Relaxed surfaces of La3Ga5GeO14 (P321)

Miller indices refer to the conventional cell with roughly a = 8.2 Å, c = 5.1 Å. A slab's termination, or an adsorbate's site, needn't be the most stable one. Unless it was free, the lattice is the bulk crystal's, which may come from another functional.

A (10-10) slab (10 Ga, 2 Ge, 6 La and 28 O atoms), relaxed in r2SCAN:
46
Lattice="5.0666 0 0 0 8.2341 0 0 0 30.5505" pbc="T T F"
O 2.976 6.933 8.021
La 4.925 6.225 8.808
Ga 2.564 0.012 9.205
O 3.298 1.65 9.286
O 0.801 8.129 9.638
O 3.875 4.427 10.135
Ga 2.758 2.969 10.345
O 1.112 5.418 10.745
O 3.453 7.421 10.728
O 1.03 2.781 10.972
Ge 0.007 4.221 11.607
La 0.03 0.635 11.692
Ga 2.519 6.144 11.675
O 3.709 2.703 12.072
O 3.879 5.311 12.621
O 1.512 7.174 12.881
O 1.071 4.29 13.176
Ga 2.495 3.159 13.407
O 1.533 1.627 13.868
Ga 2.359 8.231 14.118
O 4.154 0.009 14.158
La 5.065 5.849 14.68
O 3.536 3.5 14.889
O 1.531 7.617 15.661
La 0.001 1.732 15.87
O 0.912 4.126 16.392
Ga 2.708 4.114 16.432
O 3.533 5.744 16.682
Ga 2.571 7.276 17.143
O 3.995 0.173 17.374
O 3.555 3.057 17.669
O 1.187 1.194 17.93
O 1.357 6.82 18.478
Ge 5.059 0.104 18.944
Ga 2.547 2.027 18.876
La 5.036 4.752 18.858
O 4.036 6.898 19.579
O 3.955 1.301 19.805
O 1.614 3.304 19.822
Ga 2.309 7.086 20.205
O 1.191 0.31 20.415
O 4.265 4.012 20.913
Ga 2.502 4.129 21.345
O 1.768 5.767 21.264
La 0.142 2.108 21.742
O 2.09 2.816 22.53

A (11-21) slab (20 Ga, 4 Ge, 12 La and 56 O atoms), relaxed in r2SCAN with the first 37 atoms held:
92
Lattice="9.668 0 0 -0.8513 9.6305 0 0 0 28.4082" pbc="T T F"
O 8.24 4.201 11.934
Ga 0.395 3.951 11.954
O 7.169 9.243 11.996
Ga 4.065 0.92 12.15
O 0.511 2.132 12.2
La 7.333 1.918 12.297
O 5.719 5.419 12.285
La 1.265 7.473 12.297
O 8.576 7.127 12.747
Ga 7.467 5.659 12.807
Ga 4.98 7.936 12.807
O 1.338 4.982 13.089
O 5.338 0.07 13.17
La 3.826 4.18 13.159
O 3.107 1.819 13.437
O 3.459 7.004 13.362
O 0.113 9.271 13.446
Ge 7.965 8.701 13.65
Ga 1.305 1.426 13.736
O 6.344 7.757 14.03
O 8.4 0.856 14.198
O 5.776 2.789 14.21
O 7.7 5.185 14.599
Ga 3.05 6.851 15.149
O 1.227 7.101 15.129
O 1.007 2.513 15.191
Ga 6.72 3.82 15.346
O 3.166 5.032 15.396
La 4.772 0.743 15.493
La 0.32 4.819 15.493
O 8.374 8.319 15.48
O 2.414 0.396 15.943
Ga 8.486 1.206 16.003
Ga 0.454 8.56 16.003
O 3.993 7.882 16.284
O 7.993 2.971 16.366
La 6.482 7.08 16.354
O -0.437 6.339 8.077
O 1.428 9.189 8.339
O 5.353 1.469 8.559
Ga 0.431 7.697 8.837
Ga 7.066 1.102 8.896
O 4.063 6.145 8.956
La 3.57 8.457 9.132
O 6.213 8.971 9.083
O 2.926 3.135 9.204
La 8.258 4.732 9.208
O 8.416 2.082 9.496
Ga 4.692 2.886 9.57
O 5.884 4.271 9.641
Ga 2.473 5.049 9.675
La 1.313 1.262 9.762
O 1.709 6.847 9.986
O -0.579 8.693 10.073
O 0.773 4.242 10.161
O 6.984 6.468 10.243
Ga 7.329 8.262 10.396
Ge 5.195 5.822 10.456
O 4.765 7.607 11.036
O 2.2 9.564 11.041
O 3.613 4.97 11.12
O 5.085 2.213 11.333
O 6.898 0.347 16.61
O 5.782 4.77 16.569
Ga 4.02 4.325 16.812
Ge 1.734 1.946 16.861
O 3.7 2.51 16.862
O 0.145 1.035 17.242
O 1.383 3.693 17.456
O 8.475 5.749 17.526
O 0.649 8.176 17.906
O 3.87 5.452 18.234
Ga 6.543 0.167 18.424
O 5.733 7.94 18.541
O 2.215 1.423 18.644
La 3.07 7.616 18.647
O 4.733 0.347 18.715
La 7.795 3.57 18.699
Ga -0.299 6.791 18.738
Ga 3.932 2.037 18.842
O 5.347 3.172 19.078
O 7.722 1.16 19.333
Ga 1.476 4.101 19.335
O 1.206 5.944 19.422
La 0.216 0.592 19.557
Ge 4.64 4.787 19.745
O 0.096 3.008 19.887
O 6.497 5.149 19.895
O 8.152 7.678 19.923
Ga 6.41 6.967 19.956
O 3.16 3.719 20.114
O 4.529 6.503 20.502

A (20-21) slab (20 Ga, 4 Ge, 12 La and 56 O atoms), relaxed in r2SCAN with the first 37 atoms held:
92
Lattice="8.2341 0 0 4.1171 12.3908 0 0 0 27.5824" pbc="T T F"
La 6.492 6.55 11.72
Ga 8.234 3.607 11.772
O 10.719 8.303 11.927
O 2.921 1.529 12.05
O 9.659 11.168 11.963
Ga 9.207 9.388 12.089
Ge 4.117 0.04 12.168
La 7.602 0.04 12.168
Ga 5.09 3.081 12.247
O 7.038 10.941 12.286
O 5.542 1.302 12.373
O 6.602 4.167 12.409
La 2.375 5.92 12.616
Ga 4.117 8.863 12.564
O 3.889 4.113 13.185
O 9.222 3.525 13.321
O 4.761 7.318 13.327
Ga 2.17 2.111 13.626
O 4.117 10.335 13.6
O 8.234 6.278 13.652
O 0.988 0.698 13.931
O 8.878 9.295 13.925
O 3.889 0.109 14.067
La 6.492 10.694 14.636
Ga 8.234 7.75 14.688
O 6.602 0.056 14.843
O 5.542 2.921 14.879
Ga 5.09 1.141 15.005
O 2.921 5.673 14.965
Ge 4.117 4.183 15.084
La 7.602 4.183 15.084
O 2.921 2.693 15.202
Ga 5.09 7.225 15.163
O 5.542 5.445 15.289
O 6.602 8.31 15.325
Ga 8.234 0.616 15.48
La 10.609 10.063 15.532
O 0.5 0.933 8.156
O 4.189 9.945 8.159
O 7.755 4.092 8.468
Ga 4.065 11.633 8.673
La 6.804 2.215 8.82
O 9.494 6.977 8.858
O 2.352 4.039 8.977
Ga 9.001 5.211 9.112
O 10.543 12.157 9.126
La 3.565 8.187 9.278
O 7.429 9.984 9.288
O 6.833 7.123 9.367
Ge 8.212 8.22 9.483
O 9.762 9.371 9.542
Ga 9.118 11.091 9.618
La 2.134 1.541 9.719
Ga 3.833 4.525 9.831
O 3.929 0.06 10.268
O 4.858 3.131 10.278
O 5.035 11.755 10.349
O 4.075 6.072 10.629
Ga 6.246 10.372 10.69
O 8.211 2.068 10.794
O 8.892 5.141 10.989
O 5.135 8.928 11.019
O 8.045 8.274 11.302
O 3.959 8.37 15.945
O 9.318 7.693 16.187
O 4.688 11.417 16.228
O 8.18 2.106 16.469
Ga 2.105 6.203 16.613
O 8.293 10.648 16.576
O 4.767 1.227 16.833
O 9.13 4.792 16.859
O 3.878 4.22 16.959
La 2.176 2.59 17.553
Ga 5.038 5.46 17.673
O 5.706 7.15 17.679
Ge 4.239 8.327 17.747
Ga 8.188 12.107 17.684
O 11.092 9.542 17.881
O 3.314 6.681 17.967
O 2.318 0.198 18.075
O 6.373 4.269 18.135
Ga 5.072 11.317 18.091
La 7.938 8.473 18.313
La 6.703 1.782 18.449
O 5.484 9.542 18.355
Ga 8.145 4.794 18.58
O 11.892 11.966 19.044
O 8.702 3.093 19.056
O 8.364 6.45 19.1
O 9.373 12.38 19.061
Ga 10.395 10.787 19.212
O 9.095 9.705 19.752

A (21-31) slab (25 Ga, 5 Ge, 15 La and 70 O atoms), relaxed in r2SCAN with the first 46 atoms held:
115
Lattice="9.668 0 0 1.8039 12.9316 0 0 0 28.5562" pbc="T T F"
La 3.92 12.876 11.948
O 3.107 4.079 12.07
O 5.338 2.318 12.243
Ga 5.831 0.519 12.327
O 7.7 7.627 12.364
O 10.895 9.615 12.404
O 8.374 10.882 12.443
Ga 1.305 3.771 12.457
Ga 3.05 9.378 12.485
O 11.231 12.651 12.469
O 0.965 1.97 12.617
O 5.776 5.21 12.579
Ga 10.122 11.244 12.89
Ge 8.817 1.467 12.955
O 8.4 3.334 13.045
O 6.114 12.684 13.095
O 3.166 7.676 13.173
La 9.988 7.493 13.32
O 3.993 10.657 13.33
Ga 6.72 6.489 13.424
O 7.195 0.647 13.556
O 1.007 5.184 13.598
La 6.482 9.897 13.596
La 4.772 3.544 14.327
O 5.762 7.679 14.449
O 7.993 5.918 14.623
Ga 8.486 4.118 14.707
O 10.356 11.227 14.743
O 2.079 0.283 14.783
O 9.225 1.55 14.823
O 2.414 3.319 14.849
Ga 3.96 7.371 14.836
Ga 3.901 0.046 14.864
O 3.62 5.57 14.996
O 8.431 8.809 14.959
Ga 1.305 1.912 15.269
Ge 1.804 5.067 15.334
O 1.388 6.933 15.424
O 6.965 3.352 15.475
O 5.821 11.276 15.553
O 4.844 1.325 15.71
La 2.975 11.093 15.7
Ga 9.375 10.088 15.804
O 9.85 4.247 15.936
La 7.333 0.565 15.976
O 3.662 8.784 15.977
O 1.959 10.22 7.987
O 4.904 10.718 8.626
Ga 3.218 11.269 8.637
La 10.706 9.221 9.666
O 2.605 12.571 9.754
O 8.118 6.16 9.941
O 8.245 9.3 9.926
Ga 5.061 9.537 9.986
O 4.997 4.177 10.114
O 5.567 7.74 10.176
O 9.735 11.321 10.23
Ga 9.823 5.75 10.331
Ga 7.366 7.762 10.515
Ga 10.627 12.881 10.47
O 3.051 1.419 10.601
O 3.319 9.4 10.639
O 7.588 12.713 10.62
O 1.421 6.943 10.674
Ge 7.905 10.979 10.713
Ga 4.019 2.827 10.949
O 9.913 4.103 10.889
La 7.142 3.756 11.035
O 8.181 1.524 11.118
La 3.942 6.077 11.194
O 6.216 10.326 11.198
La 7.371 7.123 16.673
O 8.425 11.313 16.703
O 10.675 9.524 16.959
O 1.589 1.941 17.144
Ga 1.34 7.686 17.112
Ga 6.674 10.937 17.111
Ga 6.459 3.592 17.255
O 2.158 5.217 17.255
O 5.028 6.918 17.276
O 11.147 12.44 17.33
O 4.672 3.934 17.421
O 6.381 9.196 17.583
Ge 4.369 8.633 17.721
O 4.024 10.467 17.825
O 6.582 1.866 17.871
O 7.429 4.988 17.918
O 9.431 7.058 17.863
Ga 3.857 5.564 17.968
Ga 0.593 0.818 18.243
O 6.499 12.374 18.155
La 3.908 1.641 18.265
O 2.757 7.817 18.267
La 9.789 4.287 18.397
O 9.153 2.04 19.076
La 10.361 10.786 19.131
O 1.996 0.14 19.211
O 4.836 8.593 19.534
Ga 7.354 1.683 19.606
Ga 6.568 9.325 19.647
O 8.028 10.508 19.593
Ga 4.097 11.292 19.56
O 4.089 5.708 19.8
Ga 9.148 7.275 19.754
Ge 7.223 12.2 19.83
O 9.031 12.781 19.866
O 7.36 7.675 19.955
La 6.465 5.33 20.181
O 9.158 5.517 20.218
O 10.373 8.503 20.227
O 4.83 0.872 20.251
O 2.69 10.395 20.342
O 6.833 3.24 20.356
O 5.772 11.016 20.36
La 2.886 8.016 20.576
